Relaxed surfaces of PbSe3 (P21/m)

Miller indices refer to the conventional cell with roughly a = 6.1 Å, b = 4.1 Å, c = 10.1 Å, beta = 100.5°. A slab's termination, or an adsorbate's site, needn't be the most stable one. Unless it was free, the lattice is the bulk crystal's, which may come from another functional.

A (001) slab (4 Pb and 12 Se atoms), relaxed in r2SCAN+rVV10 with the first 7 atoms held:
16
Lattice="4.1274 0 0 0 6.0686 0 0 0 31.552" pbc="T T F"
Pb 1.032 0.824 12.303
Se 1.032 3.841 12.747
Se 3.096 0.842 14.218
Pb 3.096 3.859 14.662
Se 1.032 2.095 16.89
Se 3.096 0.205 17.815
Se 1.032 3.092 18.83
Se 1.032 3.498 7.188
Se 3.096 1.573 8.147
Se 1.032 4.466 9.125
Se 3.096 2.604 10.062
Se 3.096 1.202 19.754
Pb 1.032 5.552 22.039
Se 1.032 2.53 22.421
Se 3.096 5.583 23.95
Pb 3.096 2.506 24.308

A (10-2) slab (8 Pb and 24 Se atoms), relaxed in r2SCAN+rVV10:
32
Lattice="4.1274 0 0 0 14.4674 0 0 0 29.702" pbc="T T F"
Se 3.096 5.894 7.183
Se 3.096 10.582 7.812
Se 3.096 12.74 7.965
Pb 3.096 3.389 8.684
Pb 1.032 6.912 8.756
Se 1.032 10.418 9.929
Se 1.032 12.595 10.069
Se 1.032 4.446 10.284
Se 3.096 0.998 11.022
Se 3.096 7.063 11.627
Pb 1.032 2.202 12.505
Se 3.096 9.055 12.524
Pb 3.096 13.025 12.894
Se 1.032 6.186 13.554
Se 1.032 14.301 14.329
Se 1.032 8.193 14.401
Se 3.096 2.702 15.301
Se 3.096 11.061 15.373
Se 3.096 4.709 16.148
Pb 1.032 12.337 16.808
Se 1.032 1.84 17.178
Pb 3.096 8.693 17.197
Se 1.032 3.832 18.075
Se 1.032 9.897 18.68
Se 3.096 6.448 19.418
Se 3.096 12.767 19.633
Se 3.096 0.476 19.773
Pb 3.096 3.983 20.946
Pb 1.032 7.506 21.018
Se 1.032 12.622 21.737
Se 1.032 0.313 21.89
Se 1.032 5 22.519

A (100) slab (6 Pb and 18 Se atoms), relaxed in r2SCAN+rVV10:
24
Lattice="4.1274 0 0 0 9.7789 0 0 0 29.7731" pbc="T T F"
Pb 1.032 5.272 7.426
Se 3.096 3.387 7.47
Se 3.096 9.485 7.497
Se 3.096 7.784 8.856
Se 1.032 0.976 9.137
Se 1.032 5.303 10.282
Pb 3.096 3.362 10.435
Se 1.032 9.068 10.524
Pb 1.032 6.269 13.289
Se 3.096 0.719 13.383
Se 3.096 4.37 13.49
Se 3.096 8.729 14.661
Se 1.032 1.91 15.112
Se 1.032 6.269 16.283
Se 1.032 0.141 16.39
Pb 3.096 4.37 16.484
Se 3.096 1.57 19.249
Pb 1.032 7.277 19.338
Se 3.096 5.336 19.491
Se 3.096 9.662 20.636
Se 1.032 2.855 20.917
Se 1.032 1.153 22.276
Pb 3.096 5.366 22.348
Se 1.032 7.252 22.303

A (10-1) slab (6 Pb and 18 Se atoms), relaxed in r2SCAN+rVV10 with the first 8 atoms held:
24
Lattice="4.1274 0 0 0 10.7535 0 0 0 29.1042" pbc="T T F"
Pb 3.096 1.012 12.673
Se 1.032 2.743 13.491
Se 3.096 5.694 13.526
Se 3.096 7.875 13.473
Se 3.096 0.082 15.613
Se 1.032 5.703 15.631
Se 1.032 7.884 15.578
Pb 1.032 1.813 16.431
Pb 3.096 3.669 7.463
Se 1.032 5.437 8.017
Se 3.096 8.433 7.996
Se 3.096 10.595 8.113
Se 1.032 8.29 10.071
Se 3.096 2.777 10.18
Se 1.032 10.468 10.228
Pb 1.032 4.562 10.955
Pb 3.096 9.016 18.149
Se 1.032 0.048 18.924
Se 3.096 3.11 18.876
Se 3.096 5.289 19.033
Se 1.032 2.983 20.991
Se 1.032 5.145 21.108
Se 3.096 8.142 21.088
Pb 1.032 9.91 21.641
